Relaxed structures: Te3As4

One point defect at a time was put into Te3As4: As vacancy (site 3 of 4); As interstitial. The perfect cell has 42 atoms. Its lattice was held, and the atoms relaxed.

Te3As4 (C2/m), relaxed in rev-vdW-DF2 (VASP):
{"group": "C2/m", "cell": {"a": 6.952, "b": 4.014, "c": 26.285, "beta": 95.06}, "sites": [["As", "4i", 0.0291, 0, 0.0859], ["As", "4i", 0.0386, 0.5, 0.6185], ["As", "4i", 0.1807, 0.5, 0.0387], ["As", "4i", 0.2464, 0.5, 0.2373], ["Te", "4i", 0.1037, 0, 0.3098], ["Te", "4i", 0.1075, 0.5, 0.8249], ["Te", "4i", 0.1849, 0, 0.5558]]}

A neutral As vacancy (site 3 of 4) in Te3As4 (C2/m), 42-atom cell, relaxed in rev-vdW-DF2 (VASP):
41
Lattice="0 6.9521 0 6.0207 3.476 0 -2.0069 -1.1587 -26.1829" pbc="T T T"
As -0.005 0.01 -25.284
As 2.013 3.467 -25.284
As 4 6.944 -25.29
As -0.004 2.299 -24.023
As 3.996 2.323 -24.023
As 2.02 5.801 -24.017
Te 0.001 4.635 -21.62
Te 4.011 4.635 -21.63
Te 2.006 8.108 -21.63
As -0.003 0.002 -19.991
As 2.008 3.472 -19.991
As 4.017 6.954 -19.989
Te -0.003 2.318 -18.089
Te 2.004 5.792 -18.078
Te 4.013 9.267 -18.089
As 0 4.635 -16.199
As 4.008 4.636 -16.19
As 2.005 8.105 -16.19
Te -0.003 -0.002 -14.545
Te 2.003 3.474 -14.545
Te 4.011 6.951 -14.546
Te 0 2.318 -11.585
Te 4.014 2.317 -11.585
Te 2.012 5.796 -11.577
As 2.008 1.168 -9.912
As 0 4.635 -9.927
As 4.022 4.631 -9.912
Te 2.01 3.481 -8.043
Te 4.009 6.949 -8.041
Te 0.005 6.952 -8.043
As -0.002 2.316 -6.127
As 4.012 2.316 -6.127
As 2.013 5.797 -6.082
Te 2.009 1.204 -4.45
Te -0.038 4.613 -4.446
Te 4.055 4.614 -4.45
As -0.056 0.035 -2.312
As 2.009 3.41 -2.312
As 4.079 6.99 -2.321
As 0.004 2.32 -1.166
As 4.018 9.271 -1.166

A neutral As interstitial in Te3As4 (C2/m), 42-atom cell, relaxed in rev-vdW-DF2 (VASP):
{"group": "C2/m", "cell": {"a": 6.952, "b": 12.041, "c": 26.285, "beta": 95.06}, "sites": [["As", "2d", 0, 0.5, 0.5], ["As", "4i", 0.0272, 0, 0.0837], ["As", "4i", 0.0446, 0.5, 0.6308], ["As", "4i", 0.1778, 0.5, 0.0365], ["As", "4i", 0.2419, 0.5, 0.2278], ["As", "8j", 0.0277, 0.3332, 0.0835], ["As", "8j", 0.0448, 0.1672, 0.6309], ["As", "8j", 0.1789, 0.1668, 0.0365], ["As", "8j", 0.2428, 0.1666, 0.2283], ["Te", "4i", 0.1007, 0, 0.301], ["Te", "4i", 0.1117, 0.5, 0.8327], ["Te", "4i", 0.1822, 0, 0.5649], ["Te", "8j", 0.0995, 0.3339, 0.3011], ["Te", "8j", 0.1108, 0.1665, 0.8339], ["Te", "8j", 0.1919, 0.3303, 0.5649]]}
